Relaxed structures from a DFT study of these cases:
- W (Im-3m)
- pseudomorphic W on bare TaC(100)

They can include metastable forms and reference structures, such as a clean host or a free molecule. Learned potentials proposed many of the starting structures, and made any amorphous part.

Whole layers (C8Ta8W), relaxed in r2SCAN+rVV10 with the first 4 atoms held:
17
Lattice="2.6203 -1.7468 0 1.7468 2.6203 0 0 0 37.6" pbc="T T F"
Ta 0 0 2
C 2.184 0.437 2
C 0 0 4.227
Ta 2.184 0.437 4.227
Ta 0 0 6.436
C 2.184 0.437 6.458
C 0 0 8.649
Ta 2.184 0.437 8.71
Ta 0 0 10.888
C 2.184 0.437 10.903
C 0 0 13.132
Ta 2.184 0.437 13.089
C 2.184 0.437 15.342
Ta 0 0 15.384
C 0 0 17.542
Ta 2.184 0.437 17.543
W 0 0 19.517

Whole layers (C8Ta8W, net moment 1 μB), relaxed in r2SCAN+rVV10 with the first 4 atoms held:
17
Lattice="2.6203 -1.7468 0 1.7468 2.6203 0 0 0 37.6" pbc="T T F"
Ta 0 0 2
C 2.184 0.437 2
C 0 0 4.227
Ta 2.184 0.437 4.227
Ta 0 0 6.434
C 2.184 0.437 6.455
C 0 0 8.651
Ta 2.184 0.437 8.696
Ta 0 0 10.894
C 2.184 0.437 10.89
C 0 0 13.133
Ta 2.184 0.437 13.084
Ta 0 0 15.361
C 2.184 0.437 15.361
C 0 0 17.56
Ta 2.184 0.437 17.669
W 2.184 0.437 20.36

Whole layers (C8Ta8W), relaxed in r2SCAN+rVV10 with the first 4 atoms held:
17
Lattice="2.6203 -1.7468 0 1.7468 2.6203 0 0 0 37.6" pbc="T T F"
Ta 0 0 2
C 2.184 0.437 2
C 0 0 4.227
Ta 2.184 0.437 4.227
Ta 2.62 -1.747 6.461
C 2.183 0.437 6.452
C 2.619 -1.746 8.662
Ta 2.183 0.437 8.706
Ta 2.619 -1.746 10.878
C 2.182 0.438 10.924
C 2.619 -1.746 13.144
Ta 2.182 0.438 13.143
C 2.182 0.438 15.313
Ta 2.618 -1.745 15.364
Ta 2.182 0.438 17.488
C 2.618 -1.745 18.036
W 1.308 -0.872 19.594

Whole layers (C8Ta8W), relaxed in PBEsol with the first 4 atoms held:
17
Lattice="2.6203 -1.7468 0 1.7468 2.6203 0 0 0 37.6" pbc="T T F"
Ta 0 0 2
C 2.184 0.437 2
C 0 0 4.227
Ta 2.184 0.437 4.227
Ta 0 0 6.426
C 2.184 0.437 6.444
C 0 0 8.631
Ta 2.184 0.437 8.682
Ta 0 0 10.858
C 2.184 0.437 10.872
C 0 0 13.089
Ta 2.184 0.437 13.055
Ta 0 0 15.323
C 2.184 0.437 15.293
C 0 0 17.486
Ta 2.184 0.437 17.477
W 0 0 19.45

Whole layers (C8Ta8W), relaxed in rev-vdW-DF2 with the first 4 atoms held:
17
Lattice="2.6203 -1.7468 0 1.7468 2.6203 0 0 0 37.6" pbc="T T F"
Ta 0 0 2
C 2.184 0.437 2
C 0 0 4.227
Ta 2.184 0.437 4.227
Ta 0 0 6.443
C 2.184 0.437 6.464
C 0 0 8.663
Ta 2.184 0.437 8.719
Ta 0 0 10.908
C 2.184 0.437 10.922
Ta 2.184 0.437 13.117
C 0 0 13.157
Ta 0 0 15.408
C 2.184 0.437 15.374
C 0 0 17.584
Ta 2.184 0.437 17.577
W 0 0 19.567

Whole layers (C8Ta8W), relaxed in RPBE with the first 4 atoms held:
17
Lattice="2.6203 -1.7468 0 1.7468 2.6203 0 0 0 37.6" pbc="T T F"
Ta 0 0 2
C 2.184 0.437 2
C 0 0 4.227
Ta 2.184 0.437 4.227
Ta 0 0 6.463
C 2.184 0.437 6.49
C 0 0 8.706
Ta 2.184 0.437 8.768
Ta 0 0 10.973
C 2.184 0.437 10.988
C 0 0 13.246
Ta 2.184 0.437 13.199
Ta 0 0 15.521
C 2.184 0.437 15.479
C 0 0 17.717
Ta 2.184 0.437 17.701
W 0 0 19.714

Whole layers (C8Ta8W2), relaxed in r2SCAN+rVV10 with the first 4 atoms held:
18
Lattice="2.6203 -1.7468 0 1.7468 2.6203 0 0 0 37.6" pbc="T T F"
Ta 0 0 2
C 2.184 0.437 2
C 0 0 4.227
Ta 2.184 0.437 4.227
Ta 2.619 -1.746 6.429
C 2.182 0.438 6.457
C 2.618 -1.745 8.645
Ta 2.181 0.438 8.704
Ta 2.617 -1.745 10.892
C 2.18 0.439 10.888
Ta 2.179 0.439 13.067
C 4.362 0.876 13.13
C 2.178 0.44 15.341
Ta 4.362 0.877 15.35
C 4.361 0.877 17.501
Ta 2.178 0.44 17.564
W 4.361 0.877 19.61
W 2.177 0.441 20.939

Whole layers (C8Ta8W2, net moment 0.6 μB), relaxed in r2SCAN+rVV10 with the first 4 atoms held:
18
Lattice="2.6203 -1.7468 0 1.7468 2.6203 0 0 0 37.6" pbc="T T F"
Ta 0 0 2
C 2.184 0.437 2
C 0 0 4.227
Ta 2.184 0.437 4.227
Ta 0 0 6.467
C 2.184 0.437 6.452
C 0 0 8.663
Ta 2.184 0.437 8.706
Ta 0 0 10.875
C 2.184 0.437 10.932
C 0 0 13.138
Ta 2.184 0.437 13.156
C 2.184 0.437 15.34
Ta 0 0 15.37
Ta 2.184 0.437 17.457
C 0.001 0 17.831
W 3.493 -0.437 19.877
W 1.308 -0.872 21.217

Whole layers (C8Ta8W2), relaxed in PBEsol with the first 4 atoms held:
18
Lattice="2.6203 -1.7468 0 1.7468 2.6203 0 0 0 37.6" pbc="T T F"
Ta 0 0 2
C 2.184 0.437 2
C 0 0 4.227
Ta 2.184 0.437 4.227
Ta 0 0 6.421
C 2.184 0.437 6.442
C 0 0 8.626
Ta 2.184 0.437 8.675
Ta 0 0 10.859
C 2.184 0.437 10.859
Ta 2.184 0.437 13.037
C 0 0 13.086
Ta 0 0 15.295
C 2.184 0.437 15.288
C 0 0 17.451
Ta 2.184 0.437 17.484
W 0 0 19.543
W 2.184 0.437 20.867

Whole layers (C8Ta8W2), relaxed in rev-vdW-DF2 with the first 4 atoms held:
18
Lattice="2.6203 -1.7468 0 1.7468 2.6203 0 0 0 37.6" pbc="T T F"
Ta 0 0 2
C 2.184 0.437 2
C 0 0 4.227
Ta 2.184 0.437 4.227
Ta 0 0 6.437
C 2.184 0.437 6.463
C 0 0 8.659
Ta 2.184 0.437 8.713
Ta 0 0 10.91
C 2.184 0.437 10.908
Ta 2.184 0.437 13.097
C 0 0 13.154
Ta 0 0 15.379
C 2.184 0.437 15.37
C 0 0 17.547
Ta 2.184 0.437 17.588
W 0 0 19.66
W 2.184 0.437 21.01

Whole layers (C8Ta8W2), relaxed in RPBE with the first 4 atoms held:
18
Lattice="2.6203 -1.7468 0 1.7468 2.6203 0 0 0 37.6" pbc="T T F"
Ta 0 0 2
C 2.184 0.437 2
C 0 0 4.227
Ta 2.184 0.437 4.227
Ta 0 0 6.458
C 2.184 0.437 6.49
C 0 0 8.703
Ta 2.184 0.437 8.765
Ta 0 0 10.978
C 2.184 0.437 10.976
C 0 0 13.247
Ta 2.184 0.437 13.181
Ta 0 0 15.496
C 2.184 0.437 15.481
C 0 0 17.683
Ta 2.184 0.437 17.72
W 0 0 19.817
W 2.184 0.437 21.198

Whole layers (C8Ta8W3, net moment 0.8 μB), relaxed in r2SCAN+rVV10 with the first 4 atoms held:
19
Lattice="2.6203 -1.7468 0 1.7468 2.6203 0 0 0 37.6" pbc="T T F"
Ta 0 0 2
C 2.184 0.437 2
C 0 0 4.227
Ta 2.184 0.437 4.227
Ta 1.746 2.619 6.428
C 2.183 0.436 6.458
C 1.746 2.619 8.645
Ta 2.183 0.435 8.707
C 2.182 0.434 10.891
Ta 1.745 2.618 10.895
Ta 2.182 0.434 13.07
C 1.745 2.617 13.133
C 2.181 0.433 15.345
Ta 1.745 2.617 15.365
C 1.744 2.616 17.495
Ta 2.181 0.433 17.606
W 1.744 2.616 19.569
W 2.181 0.432 21.12
W 1.744 2.615 22.572

Whole layers (C8Ta8W3), relaxed in PBEsol with the first 4 atoms held:
19
Lattice="2.6203 -1.7468 0 1.7468 2.6203 0 0 0 37.6" pbc="T T F"
Ta 0 0 2
C 2.184 0.437 2
C 0 0 4.227
Ta 2.184 0.437 4.227
Ta 0 0 6.421
C 2.184 0.437 6.444
C 0 0 8.628
Ta 2.184 0.437 8.679
Ta 0 0 10.863
C 2.184 0.437 10.863
Ta 2.184 0.437 13.042
C 0 0 13.088
Ta 0 0 15.308
C 2.184 0.437 15.295
C 0 0 17.447
Ta 2.184 0.437 17.521
W 0 0 19.507
W 2.184 0.436 21.052
W 0 0 22.485

Whole layers (C8Ta8W3), relaxed in rev-vdW-DF2 with the first 4 atoms held:
19
Lattice="2.6203 -1.7468 0 1.7468 2.6203 0 0 0 37.6" pbc="T T F"
Ta 0 0 2
C 2.184 0.437 2
C 0 0 4.227
Ta 2.184 0.437 4.227
Ta 0 0 6.436
C 2.184 0.437 6.465
C 0 0 8.66
Ta 2.184 0.437 8.717
Ta 0 0 10.914
C 2.184 0.437 10.912
Ta 2.184 0.437 13.102
C 0 0 13.157
Ta 0 0 15.393
C 2.184 0.437 15.377
C 0 0 17.541
Ta 2.184 0.437 17.624
W 0 0 19.62
W 2.184 0.437 21.184
W 0 0 22.643

Whole layers (C8Ta8W3), relaxed in RPBE with the first 4 atoms held:
19
Lattice="2.6203 -1.7468 0 1.7468 2.6203 0 0 0 37.6" pbc="T T F"
Ta 0 0 2
C 2.184 0.437 2
C 0 0 4.227
Ta 2.184 0.437 4.227
Ta 0 0 6.457
C 2.184 0.437 6.491
C 0 0 8.703
Ta 2.184 0.437 8.767
Ta 0 0 10.98
C 2.184 0.437 10.978
C 0 0 13.247
Ta 2.183 0.437 13.183
Ta 0 0 15.508
C 2.183 0.437 15.485
C 0 0 17.675
Ta 2.183 0.437 17.751
W 0 0 19.771
W 2.183 0.437 21.364
W 0 0 22.857
